Relaxed crystal structures

Pu2Hg3Bi3 (Pmmm), relaxed in r2SCAN:
{"group": "Pmmm", "cell": {"a": 4.785, "b": 5.072, "c": 9.012}, "sites": [["Pu", "2q", 0, 0, 0.2511], ["Hg", "1e", 0, 0.5, 0], ["Hg", "2t", 0.5, 0.5, 0.2378], ["Bi", "1b", 0.5, 0, 0], ["Bi", "1d", 0.5, 0, 0.5], ["Bi", "1g", 0, 0.5, 0.5]]}

Pu2Hg3Bi3 (P-4m2), relaxed in r2SCAN:
{"group": "P-4m2", "cell": {"a": 4.629, "c": 10.224}, "sites": [["Pu", "2g", 0, 0.5, 0.2561], ["Bi", "2g", 0, 0.5, 0.7294], ["Bi", "1a", 0, 0, 0], ["Hg", "1b", 0.5, 0.5, 0], ["Hg", "1c", 0.5, 0.5, 0.5], ["Hg", "1d", 0, 0, 0.5]]}

Ti4MnBi2 (I4/mcm), no spin, relaxed in r2SCAN:
{"group": "I4/mcm", "cell": {"a": 10.505, "c": 4.977}, "sites": [["Ti", "16k", 0.0794, 0.1921, 0], ["Mn", "4a", 0, 0, 0.25], ["Bi", "8h", 0.1409, 0.6409, 0]]}
